Relaxed structures from a DFT study of an N vacancy near the interface of pseudomorphic Al0.25Ga0.75N on GaN(0001)

They can include metastable forms and reference structures, such as a clean host or a free molecule. Learned potentials proposed many of the starting structures, and made any amorphous part.

A periodic cell (Al20Ga140N159, charge -1), relaxed in r2SCAN:
319
Lattice="12.7344 0 0 0 11.0283 0 0 0 25.7721" pbc="T T T"
N 3.051 7.437 0.592
N 12.679 7.372 0.65
N 9.532 1.836 0.674
N 3.183 1.876 0.685
N 6.354 1.858 0.719
N 12.717 1.86 0.714
N 1.586 4.606 0.709
N 7.95 4.596 0.718
N 11.132 4.602 0.715
N 6.293 7.331 0.707
N 9.512 7.358 0.714
N 4.762 10.12 0.713
N 7.923 10.098 0.732
N 11.113 10.118 0.713
N 1.554 10.159 0.699
N 4.768 4.674 0.762
Ga 11.127 0.93 1.343
Ga 1.591 0.96 1.347
Ga 9.541 3.671 1.347
Ga 11.114 6.446 1.343
Ga 1.538 6.459 1.304
Ga 3.142 9.23 1.319
Ga 12.714 9.201 1.331
Ga 4.763 0.931 1.35
Ga 7.942 0.916 1.353
Ga 3.204 3.72 1.383
Ga 6.35 3.701 1.372
Ga 12.732 3.694 1.355
Ga 7.911 6.437 1.356
Ga 6.33 9.148 1.384
Ga 9.526 9.19 1.359
Ga 4.586 6.557 1.469
N 4.791 0.9 3.303
N 7.966 0.855 3.307
N 11.157 0.915 3.297
N 1.622 0.965 3.3
N 6.442 3.612 3.306
N 9.593 3.641 3.3
N 0.038 3.683 3.304
N 3.304 3.767 3.338
N 1.556 6.437 3.257
N 8.026 6.395 3.295
N 11.159 6.431 3.296
N 6.332 9.039 3.338
N 0 9.204 3.286
N 3.158 9.238 3.266
N 9.554 9.174 3.308
Ga 3.278 7.31 3.656
Ga 0.016 1.848 3.932
Ga 6.387 1.803 3.94
Ga 9.554 1.804 3.936
Ga 3.235 1.891 3.936
Ga 1.648 4.614 3.921
Ga 8.005 4.564 3.935
Ga 11.172 4.591 3.929
Ga 9.568 7.338 3.938
Ga 0.013 7.362 3.925
Ga 7.925 10.027 3.938
Ga 1.595 10.135 3.921
Ga 4.78 10.068 3.923
Ga 11.141 10.106 3.93
Ga 5.004 4.762 4.016
Ga 6.315 7.061 4.013
N 3.248 7.318 5.755
N 0.017 1.83 5.891
N 3.201 1.827 5.892
N 6.389 1.815 5.901
N 9.567 1.822 5.894
N 1.617 4.584 5.882
N 7.988 4.576 5.901
N 11.166 4.585 5.888
N 0.028 7.347 5.882
N 9.579 7.337 5.899
N 1.607 10.098 5.879
N 4.795 10.097 5.884
N 7.975 10.09 5.895
N 11.156 10.099 5.889
N 4.804 4.554 5.978
N 6.412 7.343 5.973
Ga 1.613 0.906 6.513
Ga 4.79 0.902 6.52
Ga 7.977 0.897 6.523
Ga 11.161 0.908 6.521
Ga 6.401 3.649 6.549
Ga 0.027 3.672 6.516
Ga 3.204 3.661 6.528
Ga 9.577 3.661 6.524
Ga 1.65 6.435 6.462
Ga 4.801 6.415 6.523
Ga 7.994 6.413 6.547
Ga 11.174 6.423 6.52
Ga 3.208 9.144 6.461
Ga 0.018 9.182 6.513
Ga 6.383 9.176 6.528
Ga 9.566 9.175 6.525
N 1.619 6.43 8.444
N 3.197 9.17 8.446
N 1.607 0.908 8.475
N 4.788 0.908 8.482
N 7.977 0.906 8.485
N 11.159 0.909 8.481
N 0.018 3.668 8.479
N 3.192 3.663 8.492
N 6.394 3.658 8.508
N 9.572 3.663 8.485
N 4.786 6.425 8.491
N 7.986 6.416 8.505
N 11.164 6.423 8.48
N 0.014 9.182 8.473
N 6.381 9.187 8.493
N 9.566 9.18 8.488
Ga 0.018 1.829 9.108
Ga 3.196 1.827 9.111
Ga 6.382 1.819 9.12
Ga 9.567 1.827 9.113
Ga 1.61 4.596 9.101
Ga 4.789 4.584 9.107
Ga 7.983 4.581 9.128
Ga 11.161 4.586 9.112
Ga 0.027 7.341 9.094
Ga 3.199 7.343 9.107
Ga 6.383 7.343 9.106
Ga 9.574 7.341 9.12
Ga 1.611 10.095 9.094
Ga 4.782 10.095 9.102
Ga 7.972 10.099 9.118
Ga 11.16 10.1 9.111
N 0.01 1.83 11.07
N 3.192 1.83 11.069
N 6.377 1.824 11.079
N 9.561 1.831 11.07
N 1.603 4.595 11.066
N 4.784 4.589 11.073
N 7.974 4.588 11.085
N 11.151 4.59 11.073
N 0.014 7.345 11.056
N 3.192 7.345 11.07
N 6.379 7.345 11.068
N 9.565 7.344 11.078
N 1.601 10.103 11.06
N 4.782 10.102 11.068
N 7.968 10.104 11.078
N 11.156 10.105 11.072
Ga 1.602 0.911 11.702
Ga 4.781 0.91 11.707
Ga 7.97 0.913 11.712
Ga 11.152 0.914 11.707
Ga 0.012 3.672 11.693
Ga 3.192 3.67 11.702
Ga 6.375 3.668 11.697
Ga 9.563 3.667 11.712
Ga 1.6 6.43 11.706
Ga 4.786 6.428 11.702
Ga 7.968 6.429 11.709
Ga 11.158 6.429 11.705
Ga 0.012 9.181 11.7
Ga 3.191 9.184 11.694
Ga 6.373 9.182 11.704
Ga 9.562 9.185 11.699
N 0.004 3.674 13.644
N 6.37 3.673 13.648
N 3.186 9.188 13.645
N 9.554 9.188 13.648
N 1.625 0.934 13.666
N 4.747 0.934 13.67
N 7.994 0.935 13.673
N 11.115 0.935 13.67
N 3.186 3.638 13.667
N 9.556 3.637 13.674
N 1.564 6.449 13.668
N 4.809 6.449 13.668
N 7.932 6.449 13.672
N 11.178 6.449 13.669
N 0.004 9.152 13.665
N 6.369 9.153 13.669
Ga 0.003 1.837 14.283
Al 3.185 1.836 14.268
Ga 6.369 1.836 14.285
Al 9.554 1.836 14.275
Ga 1.594 4.593 14.282
Ga 4.778 4.593 14.282
Ga 7.961 4.593 14.285
Ga 11.147 4.593 14.284
Al 0.003 7.351 14.271
Ga 3.187 7.351 14.282
Al 6.369 7.351 14.27
Ga 9.554 7.35 14.284
Ga 1.594 10.107 14.282
Ga 4.777 10.107 14.284
Ga 7.961 10.107 14.285
Ga 11.146 10.107 14.283
N 3.181 1.84 16.163
N 9.547 1.84 16.169
N 6.364 1.876 16.243
N 12.731 1.876 16.24
N 1.557 4.579 16.24
N 4.803 4.579 16.24
N 7.925 4.579 16.242
N 11.17 4.579 16.241
N 3.18 7.39 16.24
N 6.364 7.354 16.165
N 9.547 7.39 16.241
N 12.73 7.354 16.165
N 1.619 10.094 16.24
N 4.741 10.094 16.241
N 7.986 10.094 16.242
N 11.107 10.093 16.241
Ga 1.595 0.927 16.845
Ga 4.766 0.926 16.847
Ga 7.961 0.924 16.849
Ga 11.133 0.925 16.848
Ga 3.18 3.671 16.844
Al 6.363 3.678 16.843
Ga 9.546 3.671 16.849
Al 12.73 3.678 16.841
Ga 1.581 6.439 16.844
Ga 4.778 6.439 16.845
Ga 7.949 6.438 16.847
Ga 11.143 6.439 16.846
Al 3.179 9.193 16.841
Ga 6.363 9.185 16.846
Al 9.546 9.192 16.843
Ga 12.729 9.186 16.844
N 6.359 3.682 18.734
N 12.723 3.681 18.731
N 3.174 9.199 18.731
N 9.539 9.196 18.734
N 1.616 0.948 18.8
N 4.734 0.946 18.802
N 7.982 0.944 18.806
N 11.099 0.944 18.803
N 3.176 3.644 18.799
N 9.54 3.643 18.805
N 1.547 6.457 18.8
N 4.798 6.458 18.8
N 7.915 6.457 18.803
N 11.162 6.457 18.801
N 6.358 9.158 18.8
N 12.723 9.159 18.798
Al 3.175 1.846 19.41
Al 9.54 1.844 19.413
Ga 6.358 1.853 19.417
Ga 12.724 1.851 19.411
Ga 1.577 4.595 19.406
Ga 4.772 4.598 19.41
Ga 7.942 4.598 19.417
Ga 11.137 4.597 19.411
Ga 3.172 7.366 19.406
Al 6.356 7.359 19.408
Ga 9.537 7.364 19.413
Al 12.72 7.36 19.402
Ga 1.585 10.116 19.404
Ga 4.762 10.114 19.408
Ga 7.953 10.112 19.415
Ga 11.124 10.112 19.411
N 9.534 1.846 21.3
N 3.172 1.852 21.297
N 6.35 7.362 21.293
N 12.709 7.364 21.286
N 6.354 1.889 21.373
N 12.718 1.886 21.365
N 1.546 4.579 21.358
N 4.794 4.587 21.363
N 7.909 4.586 21.373
N 11.159 4.584 21.365
N 3.163 7.404 21.359
N 9.528 7.399 21.369
N 1.604 10.108 21.356
N 4.733 10.104 21.36
N 7.973 10.099 21.37
N 11.089 10.1 21.366
Ga 1.586 0.939 21.976
Ga 4.754 0.935 21.981
Ga 7.949 0.93 21.984
Ga 11.12 0.932 21.978
Ga 3.174 3.682 21.983
Al 6.348 3.69 21.989
Ga 9.534 3.677 21.98
Al 12.719 3.686 21.975
Ga 1.558 6.442 21.955
Ga 4.764 6.448 21.971
Ga 7.928 6.448 21.987
Ga 11.127 6.446 21.973
Al 3.167 9.212 21.956
Ga 6.349 9.187 21.983
Al 9.53 9.199 21.98
Ga 12.717 9.194 21.968
N 3.161 9.234 23.833
N 7.972 0.945 23.937
N 1.614 0.968 23.928
N 4.724 0.956 23.933
N 11.09 0.95 23.93
N 9.531 3.643 23.932
N 3.177 3.66 23.937
N 6.339 3.698 23.88
N 12.716 3.689 23.863
N 1.51 6.456 23.894
N 4.774 6.475 23.915
N 7.886 6.466 23.941
N 11.144 6.463 23.923
N 6.342 9.151 23.937
N 9.524 9.201 23.869
N 12.713 9.166 23.919
Ga 6.348 1.86 24.547
Ga 12.717 1.858 24.539
Ga 1.574 4.606 24.534
Ga 7.935 4.603 24.547
Ga 11.128 4.604 24.538
Ga 3.131 7.39 24.47
Ga 9.518 7.365 24.542
Al 12.703 7.366 24.531
Ga 1.574 10.132 24.526
Ga 4.753 10.12 24.539
Ga 11.115 10.117 24.537
Al 9.531 1.844 24.551
Al 3.174 1.865 24.558
Ga 4.76 4.638 24.578
Al 6.318 7.353 24.578
Ga 7.932 10.109 24.554

A periodic cell (Al20Ga140N159, charge -4, net moment 1 μB), relaxed in r2SCAN:
319
Lattice="12.7344 0 0 0 11.0283 0 0 0 25.7721" pbc="T T T"
N 6.478 7.42 0.556
N 0.009 1.843 0.718
N 3.194 1.858 0.675
N 6.364 1.87 0.725
N 9.558 1.851 0.668
N 1.594 4.596 0.711
N 7.958 4.601 0.704
N 11.15 4.6 0.714
N 0.011 7.36 0.657
N 3.189 7.363 0.683
N 9.587 7.37 0.694
N 1.612 10.114 0.723
N 4.78 10.114 0.71
N 7.979 10.143 0.707
N 11.154 10.118 0.711
N 4.782 4.675 0.754
Ga 11.141 0.929 1.345
Ga 9.545 3.685 1.347
Ga 1.611 6.444 1.344
Ga 11.165 6.447 1.346
Ga 7.974 6.456 1.315
Ga 0.015 9.186 1.344
Ga 6.387 9.186 1.336
Ga 9.556 9.2 1.348
Ga 1.614 0.926 1.354
Ga 4.774 0.923 1.353
Ga 7.96 0.946 1.351
Ga 0.01 3.682 1.362
Ga 3.209 3.706 1.373
Ga 6.341 3.723 1.394
Ga 3.203 9.159 1.384
Ga 4.886 6.582 1.515
N 1.594 0.883 3.304
N 4.765 0.887 3.303
N 7.945 0.925 3.301
N 11.132 0.914 3.295
N 3.166 3.646 3.308
N 12.713 3.65 3.307
N 6.301 3.709 3.33
N 9.534 3.665 3.297
N 1.493 6.397 3.276
N 8.033 6.415 3.254
N 11.135 6.429 3.294
N 3.194 9.086 3.328
N 6.379 9.163 3.283
N 9.553 9.196 3.296
N 12.729 9.182 3.295
Ga 6.251 7.168 3.723
Ga 0.003 1.814 3.931
Ga 3.187 1.828 3.936
Ga 9.537 1.834 3.934
Ga 6.333 1.863 3.929
Ga 1.585 4.577 3.927
Ga 7.918 4.601 3.919
Ga 11.126 4.59 3.925
Ga 3.258 7.068 3.913
Ga 12.718 7.344 3.937
Ga 9.547 7.352 3.925
Ga 4.774 10.047 3.921
Ga 1.621 10.051 3.933
Ga 7.937 10.093 3.924
Ga 11.142 10.105 3.929
Ga 4.668 4.842 4.027
N 6.333 7.334 5.828
N 3.169 1.817 5.897
N 6.36 1.821 5.89
N 9.542 1.829 5.89
N 12.724 1.825 5.89
N 1.575 4.579 5.895
N 7.947 4.583 5.885
N 11.129 4.586 5.885
N 3.154 7.348 5.934
N 9.537 7.345 5.884
N 12.715 7.342 5.896
N 1.578 10.096 5.891
N 4.764 10.097 5.886
N 7.951 10.098 5.883
N 11.134 10.1 5.888
N 4.759 4.546 6.008
Ga 1.582 0.9 6.518
Ga 4.768 0.901 6.515
Ga 7.945 0.903 6.513
Ga 11.132 0.909 6.519
Ga 3.163 3.652 6.543
Ga 6.359 3.657 6.532
Ga 9.534 3.672 6.514
Ga 12.722 3.667 6.518
Ga 1.581 6.422 6.525
Ga 4.759 6.419 6.512
Ga 7.916 6.434 6.481
Ga 11.123 6.424 6.518
Ga 3.174 9.169 6.514
Ga 6.352 9.15 6.481
Ga 9.537 9.179 6.514
Ga 12.727 9.177 6.521
N 1.579 0.908 8.48
N 4.768 0.91 8.48
N 7.952 0.908 8.475
N 11.133 0.91 8.479
N 3.16 3.659 8.506
N 6.37 3.66 8.502
N 9.543 3.668 8.476
N 12.72 3.666 8.483
N 1.574 6.42 8.492
N 4.767 6.428 8.493
N 7.946 6.426 8.461
N 11.13 6.424 8.479
N 3.174 9.189 8.489
N 6.359 9.18 8.463
N 9.543 9.182 8.478
N 12.724 9.182 8.482
Ga 3.174 1.823 9.115
Ga 6.361 1.825 9.114
Ga 9.54 1.831 9.105
Ga 12.725 1.828 9.112
Ga 1.577 4.586 9.122
Ga 4.765 4.586 9.098
Ga 7.953 4.594 9.108
Ga 11.13 4.587 9.111
Ga 3.174 7.343 9.104
Ga 6.357 7.345 9.1
Ga 9.534 7.341 9.101
Ga 12.722 7.343 9.111
Ga 1.583 10.101 9.113
Ga 4.772 10.099 9.104
Ga 7.944 10.098 9.101
Ga 11.134 10.101 9.111
N 3.176 1.828 11.074
N 6.361 1.827 11.077
N 9.544 1.834 11.065
N 12.727 1.83 11.074
N 1.583 4.591 11.083
N 4.765 4.59 11.07
N 7.957 4.595 11.073
N 11.132 4.592 11.073
N 3.174 7.345 11.073
N 6.362 7.348 11.065
N 9.542 7.345 11.067
N 12.724 7.348 11.07
N 1.58 10.106 11.076
N 4.773 10.105 11.072
N 7.95 10.105 11.067
N 11.137 10.107 11.072
Ga 1.586 0.914 11.709
Ga 4.768 0.912 11.708
Ga 7.955 0.913 11.705
Ga 11.133 0.916 11.706
Ga 3.178 3.669 11.704
Ga 6.36 3.672 11.69
Ga 9.543 3.67 11.706
Ga 12.725 3.671 11.699
Ga 1.583 6.431 11.707
Ga 4.77 6.429 11.698
Ga 7.95 6.431 11.705
Ga 11.135 6.43 11.705
Ga 3.178 9.185 11.692
Ga 6.361 9.183 11.704
Ga 9.543 9.185 11.691
Ga 12.726 9.184 11.707
N 6.365 3.675 13.645
N 3.181 9.19 13.647
N 9.549 9.189 13.645
N 1.62 0.936 13.675
N 4.741 0.936 13.674
N 7.989 0.935 13.671
N 11.108 0.936 13.672
N 3.181 3.638 13.672
N 9.549 3.638 13.672
N 12.731 3.674 13.651
N 11.171 6.45 13.672
N 1.557 6.451 13.674
N 4.804 6.45 13.669
N 7.925 6.451 13.672
N 6.365 9.153 13.671
N 12.731 9.153 13.673
Al 3.181 1.838 14.271
Ga 6.365 1.839 14.282
Al 9.548 1.837 14.271
Ga 12.731 1.838 14.287
Ga 1.589 4.594 14.284
Ga 4.774 4.594 14.281
Ga 7.955 4.594 14.282
Ga 11.14 4.594 14.285
Ga 3.182 7.352 14.282
Al 6.364 7.351 14.268
Ga 9.548 7.353 14.283
Al 12.731 7.351 14.271
Ga 1.59 10.108 14.284
Ga 4.772 10.108 14.283
Ga 7.958 10.108 14.283
Ga 11.139 10.108 14.284
N 3.182 1.841 16.167
N 9.551 1.841 16.167
N -0.001 1.877 16.247
N 6.367 1.878 16.243
N 1.56 4.579 16.245
N 4.806 4.58 16.242
N 7.927 4.579 16.243
N 11.174 4.579 16.246
N 0 7.355 16.167
N 3.183 7.392 16.243
N 6.367 7.355 16.165
N 9.551 7.392 16.244
N 1.623 10.095 16.245
N 4.743 10.095 16.244
N 7.991 10.095 16.244
N 11.111 10.095 16.244
Ga 1.599 0.926 16.848
Ga 4.769 0.927 16.845
Ga 7.965 0.927 16.845
Ga 11.136 0.926 16.848
Al 0.001 3.679 16.844
Ga 3.184 3.672 16.846
Al 6.367 3.679 16.84
Ga 9.551 3.671 16.846
Ga 1.586 6.439 16.845
Ga 4.782 6.44 16.843
Ga 7.953 6.44 16.844
Ga 11.15 6.44 16.846
Ga 0 9.186 16.846
Al 3.183 9.193 16.84
Ga 6.367 9.186 16.843
Al 9.552 9.194 16.841
N 0.004 3.682 18.735
N 6.37 3.682 18.73
N 3.186 9.197 18.73
N 9.556 9.198 18.73
N 1.63 0.946 18.806
N 4.745 0.948 18.803
N 7.996 0.948 18.803
N 11.113 0.945 18.807
N 3.187 3.643 18.804
N 9.556 3.643 18.804
N 1.562 6.458 18.804
N 4.813 6.459 18.8
N 7.93 6.458 18.802
N 11.182 6.458 18.803
N 0.004 9.158 18.804
N 6.372 9.16 18.801
Al 3.188 1.847 19.414
Al 9.555 1.845 19.411
Ga 0.005 1.851 19.414
Ga 6.37 1.854 19.413
Ga 1.591 4.597 19.413
Ga 4.785 4.598 19.409
Ga 7.955 4.595 19.407
Ga 11.153 4.598 19.411
Al 0.005 7.359 19.409
Ga 3.188 7.367 19.407
Al 6.372 7.36 19.404
Ga 9.557 7.367 19.405
Ga 1.602 10.114 19.411
Ga 4.771 10.116 19.404
Ga 7.971 10.116 19.405
Ga 11.142 10.112 19.412
N 9.557 1.848 21.297
N 3.189 1.852 21.3
N 0.008 7.363 21.293
N 6.376 7.365 21.285
N 0.007 1.885 21.37
N 6.371 1.89 21.369
N 1.566 4.583 21.367
N 4.814 4.586 21.36
N 7.93 4.579 21.36
N 11.183 4.584 21.366
N 3.189 7.403 21.358
N 9.563 7.404 21.357
N 1.631 10.102 21.365
N 4.744 10.106 21.355
N 8.003 10.106 21.358
N 11.117 10.101 21.367
Ga 1.608 0.933 21.984
Ga 4.774 0.935 21.983
Ga 7.97 0.937 21.98
Ga 11.142 0.933 21.98
Al 0.008 3.685 21.98
Ga 3.195 3.682 21.989
Al 6.368 3.69 21.984
Ga 9.556 3.678 21.978
Ga 1.593 6.446 21.975
Ga 4.789 6.448 21.968
Ga 7.965 6.443 21.957
Ga 11.159 6.447 21.974
Ga 0.009 9.192 21.978
Al 3.191 9.202 21.972
Ga 6.373 9.202 21.957
Al 9.557 9.202 21.972
N 1.64 0.952 23.935
N 4.747 0.956 23.931
N 7.998 0.96 23.929
N 11.115 0.95 23.931
N 9.56 3.646 23.927
N 0.008 3.684 23.866
N 3.202 3.657 23.939
N 6.364 3.699 23.87
N 1.567 6.461 23.917
N 4.828 6.477 23.904
N 7.951 6.457 23.893
N 11.193 6.463 23.921
N 0.013 9.162 23.927
N 3.195 9.207 23.852
N 6.377 9.184 23.893
N 9.559 9.206 23.857
Ga 0.011 1.852 24.546
Ga 1.599 4.604 24.546
Ga 7.957 4.605 24.538
Ga 11.155 4.604 24.541
Al 0.016 7.361 24.545
Ga 3.203 7.369 24.54
Al 6.397 7.379 24.494
Ga 9.562 7.368 24.529
Ga 4.779 10.117 24.541
Ga 7.967 10.123 24.538
Ga 11.148 10.115 24.54
Al 3.196 1.859 24.56
Ga 6.368 1.868 24.553
Al 9.557 1.851 24.55
Ga 4.79 4.643 24.585
Ga 1.616 10.113 24.551

A periodic cell (Al20Ga140N159, charge -4, net moment 1 μB), relaxed in r2SCAN:
319
Lattice="12.7344 0 0 0 11.0283 0 0 0 25.7721" pbc="T T T"
N 6.477 7.42 0.557
N 0.012 1.836 0.718
N 3.185 1.83 0.661
N 6.369 1.855 0.721
N 9.561 1.854 0.667
N 1.591 4.594 0.71
N 4.775 4.592 0.681
N 7.953 4.604 0.707
N 11.15 4.598 0.715
N 0.031 7.349 0.671
N 3.254 7.321 0.749
N 9.586 7.363 0.707
N 1.619 10.09 0.723
N 4.78 10.111 0.704
N 7.992 10.144 0.697
N 11.16 10.113 0.714
Ga 4.772 0.92 1.348
Ga 7.966 0.946 1.348
Ga 11.141 0.928 1.345
Ga 3.195 3.675 1.344
Ga 9.542 3.689 1.346
Ga 7.961 6.461 1.335
Ga 0.019 9.178 1.349
Ga 6.394 9.2 1.316
Ga 9.56 9.199 1.349
Ga 1.611 0.906 1.352
Ga 0.008 3.678 1.361
Ga 6.338 3.709 1.381
Ga 1.637 6.436 1.371
Ga 11.171 6.444 1.35
Ga 3.217 9.147 1.393
Ga 4.952 6.457 1.512
N 1.571 0.868 3.301
N 4.755 0.911 3.297
N 11.123 0.925 3.296
N 7.946 0.97 3.297
N 3.09 3.59 3.276
N 6.27 3.74 3.325
N 9.513 3.698 3.296
N 12.696 3.666 3.307
N 1.567 6.426 3.305
N 11.126 6.443 3.299
N 7.932 6.464 3.282
N 3.194 9.108 3.33
N 9.549 9.208 3.296
N 12.723 9.179 3.299
N 6.399 9.28 3.254
Ga 6.151 7.362 3.729
Ga 3.159 1.806 3.936
Ga 12.73 1.824 3.929
Ga 6.322 1.887 3.927
Ga 9.535 1.865 3.933
Ga 1.571 4.592 3.926
Ga 7.889 4.632 3.918
Ga 11.112 4.605 3.928
Ga 4.555 4.788 3.913
Ga 0.003 7.342 3.937
Ga 9.512 7.361 3.924
Ga 1.611 10.047 3.934
Ga 4.769 10.079 3.92
Ga 7.957 10.144 3.923
Ga 11.142 10.111 3.93
Ga 3.359 7.124 4.025
N 6.336 7.339 5.833
N 3.164 1.825 5.896
N 6.353 1.834 5.887
N 9.539 1.841 5.889
N 12.719 1.833 5.887
N 1.569 4.588 5.894
N 4.756 4.571 5.934
N 7.94 4.595 5.882
N 11.123 4.595 5.887
N 12.71 7.347 5.896
N 9.532 7.355 5.883
N 1.575 10.104 5.894
N 4.761 10.108 5.886
N 7.949 10.112 5.882
N 11.132 10.109 5.888
N 3.137 7.361 6.004
Ga 1.576 0.91 6.52
Ga 4.764 0.912 6.515
Ga 7.941 0.918 6.513
Ga 11.127 0.918 6.518
Ga 3.168 3.669 6.524
Ga 6.343 3.676 6.513
Ga 9.526 3.683 6.514
Ga 12.716 3.674 6.518
Ga 1.565 6.425 6.542
Ga 4.758 6.426 6.512
Ga 7.915 6.444 6.483
Ga 11.117 6.434 6.516
Ga 3.17 9.19 6.533
Ga 6.35 9.161 6.481
Ga 9.534 9.189 6.514
Ga 12.724 9.183 6.523
N 1.576 0.915 8.481
N 4.766 0.918 8.479
N 7.948 0.916 8.474
N 11.13 0.916 8.477
N 3.163 3.668 8.491
N 6.362 3.67 8.487
N 9.538 3.675 8.475
N 12.717 3.671 8.482
N 1.566 6.422 8.505
N 4.768 6.429 8.493
N 7.946 6.431 8.463
N 11.126 6.431 8.477
N 3.173 9.2 8.503
N 6.357 9.186 8.461
N 9.54 9.189 8.477
N 12.722 9.187 8.483
Ga 3.172 1.832 9.11
Ga 6.357 1.836 9.109
Ga 9.537 1.837 9.105
Ga 12.721 1.833 9.112
Ga 1.577 4.587 9.121
Ga 4.763 4.591 9.102
Ga 7.947 4.599 9.104
Ga 11.126 4.594 9.11
Ga 3.172 7.348 9.1
Ga 6.356 7.35 9.1
Ga 9.531 7.346 9.102
Ga 12.716 7.348 9.117
Ga 1.579 10.108 9.119
Ga 4.773 10.108 9.109
Ga 7.942 10.105 9.1
Ga 11.131 10.107 9.11
N 3.175 1.833 11.07
N 6.359 1.832 11.073
N 9.542 1.837 11.064
N 12.725 1.833 11.074
N 1.583 4.591 11.082
N 4.763 4.592 11.072
N 7.954 4.597 11.07
N 11.131 4.595 11.072
N 3.173 7.348 11.071
N 9.541 7.348 11.068
N 6.361 7.352 11.065
N 12.722 7.352 11.074
N 1.578 10.11 11.079
N 4.773 10.109 11.074
N 7.948 10.109 11.066
N 11.136 10.11 11.072
Ga 1.585 0.918 11.71
Ga 4.767 0.917 11.707
Ga 7.953 0.917 11.703
Ga 11.131 0.919 11.706
Ga 3.177 3.671 11.707
Ga 6.359 3.675 11.691
Ga 9.541 3.674 11.705
Ga 12.724 3.674 11.699
Ga 1.582 6.433 11.705
Ga 4.769 6.432 11.698
Ga 7.948 6.434 11.704
Ga 11.133 6.433 11.707
Ga 3.177 9.187 11.691
Ga 6.361 9.186 11.704
Ga 9.541 9.188 11.692
Ga 12.724 9.187 11.71
N 6.365 3.675 13.645
N 3.181 9.19 13.646
N 9.549 9.189 13.645
N 1.62 0.937 13.675
N 4.741 0.937 13.673
N 7.989 0.936 13.67
N 11.108 0.936 13.672
N 3.181 3.638 13.673
N 9.548 3.638 13.671
N 12.73 3.674 13.65
N 11.171 6.45 13.673
N 1.557 6.45 13.673
N 4.805 6.45 13.668
N 7.925 6.451 13.671
N 6.366 9.153 13.671
N 12.731 9.153 13.675
Al 3.181 1.837 14.272
Ga 6.365 1.838 14.282
Al 9.548 1.837 14.271
Ga 12.731 1.838 14.287
Ga 1.589 4.594 14.284
Ga 4.774 4.594 14.281
Ga 7.956 4.594 14.282
Ga 11.14 4.594 14.285
Ga 3.182 7.352 14.281
Al 6.364 7.351 14.269
Ga 9.548 7.353 14.284
Al 12.732 7.351 14.272
Ga 1.591 10.108 14.284
Ga 4.772 10.107 14.283
Ga 7.958 10.108 14.283
Ga 11.139 10.108 14.285
N 3.183 1.838 16.168
N 9.552 1.838 16.166
N 0.001 1.875 16.247
N 6.368 1.875 16.243
N 1.56 4.577 16.245
N 4.807 4.577 16.243
N 7.929 4.577 16.243
N 11.176 4.577 16.246
N 0.001 7.353 16.167
N 3.184 7.389 16.243
N 6.368 7.353 16.165
N 9.553 7.39 16.245
N 1.624 10.091 16.246
N 4.744 10.091 16.244
N 7.992 10.092 16.244
N 11.113 10.092 16.246
Ga 1.599 0.922 16.848
Ga 4.77 0.923 16.844
Ga 7.967 0.924 16.844
Ga 11.137 0.923 16.848
Al 0.002 3.676 16.844
Ga 3.184 3.669 16.846
Al 6.368 3.676 16.839
Ga 9.553 3.669 16.845
Ga 1.587 6.437 16.846
Ga 4.783 6.437 16.843
Ga 7.954 6.437 16.843
Ga 11.152 6.437 16.847
Ga 0.002 9.183 16.848
Al 3.185 9.19 16.841
Ga 6.369 9.184 16.844
Al 9.553 9.191 16.841
N 0.006 3.676 18.736
N 6.373 3.676 18.729
N 3.188 9.191 18.731
N 9.56 9.193 18.732
N 1.631 0.938 18.807
N 4.747 0.941 18.802
N 8 0.942 18.802
N 11.116 0.94 18.808
N 3.188 3.638 18.804
N 9.559 3.637 18.803
N 1.565 6.454 18.804
N 4.816 6.454 18.801
N 7.934 6.454 18.801
N 11.186 6.453 18.805
N 0.007 9.151 18.808
N 6.374 9.155 18.802
Ga 0.007 1.846 19.414
Al 3.189 1.839 19.41
Ga 6.373 1.846 19.407
Al 9.558 1.84 19.41
Ga 1.592 4.594 19.413
Ga 4.787 4.592 19.406
Ga 7.96 4.59 19.403
Ga 11.156 4.593 19.412
Al 0.009 7.353 19.414
Ga 3.19 7.36 19.408
Al 6.375 7.354 19.404
Ga 9.561 7.361 19.406
Ga 1.605 10.105 19.415
Ga 4.773 10.108 19.407
Ga 7.974 10.109 19.405
Ga 11.145 10.107 19.413
N 3.191 1.838 21.294
N 9.561 1.841 21.296
N 0.015 7.354 21.3
N 6.381 7.356 21.286
N 0.01 1.878 21.37
N 6.375 1.878 21.361
N 1.566 4.58 21.368
N 4.817 4.576 21.358
N 7.936 4.573 21.354
N 11.186 4.578 21.368
N 3.194 7.393 21.36
N 9.569 7.396 21.358
N 1.637 10.089 21.371
N 4.745 10.094 21.359
N 8.008 10.097 21.358
N 11.123 10.093 21.369
Ga 1.609 0.922 21.982
Ga 4.777 0.926 21.977
Ga 7.974 0.929 21.976
Ga 11.145 0.926 21.98
Al 0.01 3.679 21.981
Ga 3.192 3.67 21.975
Al 6.377 3.678 21.97
Ga 9.559 3.672 21.977
Ga 1.603 6.441 21.987
Ga 4.794 6.439 21.967
Ga 7.971 6.436 21.956
Ga 11.164 6.44 21.979
Ga 0.013 9.183 21.983
Al 3.196 9.186 21.983
Ga 6.377 9.194 21.957
Al 9.563 9.193 21.973
N 6.382 3.679 23.85
N 1.639 0.933 23.931
N 4.751 0.945 23.924
N 11.118 0.942 23.931
N 8.004 0.953 23.924
N 3.19 3.636 23.918
N 9.563 3.641 23.927
N 0.01 3.676 23.867
N 7.957 6.449 23.893
N 1.586 6.458 23.937
N 4.839 6.457 23.904
N 11.201 6.457 23.929
N 0.016 9.149 23.933
N 3.201 9.178 23.869
N 6.382 9.175 23.893
N 9.566 9.195 23.858
Ga 0.014 1.843 24.545
Al 3.195 1.842 24.548
Al 9.56 1.846 24.549
Ga 6.373 1.857 24.548
Ga 1.602 4.596 24.545
Ga 4.793 4.602 24.539
Ga 7.959 4.599 24.538
Ga 11.158 4.597 24.543
Al 6.403 7.369 24.495
Ga 9.566 7.36 24.538
Ga 4.783 10.109 24.538
Ga 7.976 10.117 24.531
Ga 11.153 10.107 24.541
Ga 3.232 7.343 24.581
Al 0.027 7.351 24.556
Ga 1.62 10.097 24.553
